Relaxed crystal structures

YWN3 (C2/c), relaxed in HSE06:
{"group": "C2/c", "cell": {"a": 11.033, "b": 9.533, "c": 6.245, "beta": 111.87}, "sites": [["Y", "4e", 0, 0.9101, 0.25], ["Y", "4e", 0, 0.2906, 0.25], ["W", "8f", 0.2909, 0.0898, 0.2727], ["N", "8f", 0.1114, 0.1084, 0.1548], ["N", "8f", 0.3685, 0.2554, 0.3418], ["N", "8f", 0.3553, -0.0083, 1.0668]]}

YWN3 (Pnma), relaxed in HSE06:
{"group": "Pnma", "cell": {"a": 14.767, "b": 3.652, "c": 5.469}, "sites": [["Y", "4c", 0.1755, 0.25, 0.1227], ["W", "4c", 0.4119, 0.25, 0.0703], ["N", "4c", 0.0562, 0.25, 0.451], ["N", "4c", 0.3049, 0.25, 0.8898], ["N", "4c", 0.3777, 0.25, 0.3817]]}

SrZrW2N6 (C2/c), relaxed in HSE06:
{"group": "C2/c", "cell": {"a": 10.626, "b": 9.624, "c": 5.992, "beta": 107.04}, "sites": [["Zr", "4e", 0, 0.9132, 0.25], ["Sr", "4e", 0, 0.311, 0.25], ["W", "8f", 0.2865, 0.0925, 0.2154], ["N", "8f", 0.1033, 0.0886, 0.1258], ["N", "8f", 0.3568, 0.2612, 0.2904], ["N", "8f", 0.3548, 0.0115, -0.0113]]}

CaHfW2N6 (C2/c), relaxed in HSE06:
{"group": "C2/c", "cell": {"a": 10.667, "b": 9.395, "c": 6.007, "beta": 109.21}, "sites": [["Hf", "4e", 0, 0.9141, 0.25], ["Ca", "4e", 0, 0.3004, 0.25], ["W", "8f", 0.2884, 0.0928, 0.2373], ["N", "8f", 0.1032, 0.0936, 0.1321], ["N", "8f", 0.3591, 0.2663, 0.2974], ["N", "8f", 0.3581, -0.0006, 0.0265]]}

LaScW2N6 (C2/c), relaxed in HSE06:
{"group": "C2/c", "cell": {"a": 10.617, "b": 9.523, "c": 5.956, "beta": 107.53}, "sites": [["Sc", "4e", 0, 0.9178, 0.25], ["La", "4e", 0, 0.3068, 0.25], ["W", "8f", 0.2857, 0.0942, 0.2212], ["N", "8f", 0.1036, 0.0975, 0.1314], ["N", "8f", 0.3586, 0.261, 0.3125], ["N", "8f", 0.3583, 0.0148, -0.0062]]}
